Relaxed surfaces of Y2CaSnC (P4/mmm)

Miller indices refer to the conventional cell with roughly a = 4.9 Å, c = 5.2 Å. A slab's termination, or an adsorbate's site, needn't be the most stable one. Unless it was free, the lattice is the bulk crystal's, which may come from another functional.

A (001) slab (2 C, 2 Ca, 2 Sn and 4 Y atoms), relaxed in RPBE with the first 5 atoms held:
10
Lattice="4.9502 0 0 0 4.9502 0 0 0 22.808" pbc="T T F"
C 2.475 2.475 6.4
Y 2.475 0 6.465
Y 0 2.475 6.465
Sn 0 0 8.903
Ca 2.475 2.475 8.903
Y 2.475 0 11.48
Y 0 2.475 11.48
C 2.475 2.475 11.451
Sn 0 0 13.59
Ca 2.475 2.475 14.02

A (001) slab (2 C, 2 Ca, 2 Sn and 4 Y atoms), relaxed in RPBE with the first 5 atoms held:
10
Lattice="4.9502 0 0 0 4.9502 0 0 0 22.808" pbc="T T F"
Ca 2.475 2.475 6.348
Sn 0 0 6.78
Y 2.475 0 8.903
Y 0 2.475 8.903
C 2.475 2.475 8.903
Ca 2.475 2.475 11.442
Sn 0 0 11.633
Y 2.475 0 13.911
Y 0 2.475 13.911
C 2.475 2.475 13.987

A (001) slab with N added as an adsorbate (2 C, 2 Ca, 1 N, 2 Sn and 4 Y atoms), relaxed in RPBE with the first 5 atoms held:
11
Lattice="4.9502 0 0 0 4.9502 0 0 0 22.808" pbc="T T F"
Ca 2.475 2.475 6.348
Sn 0 0 6.78
Y 2.475 0 8.903
Y 0 2.475 8.903
C 2.475 2.475 8.903
Sn 0 0.001 11.445
Ca 2.475 2.476 11.407
N 0 0.003 13.824
Y 2.475 0.001 13.904
Y 0 2.477 13.905
C 2.475 2.477 13.903
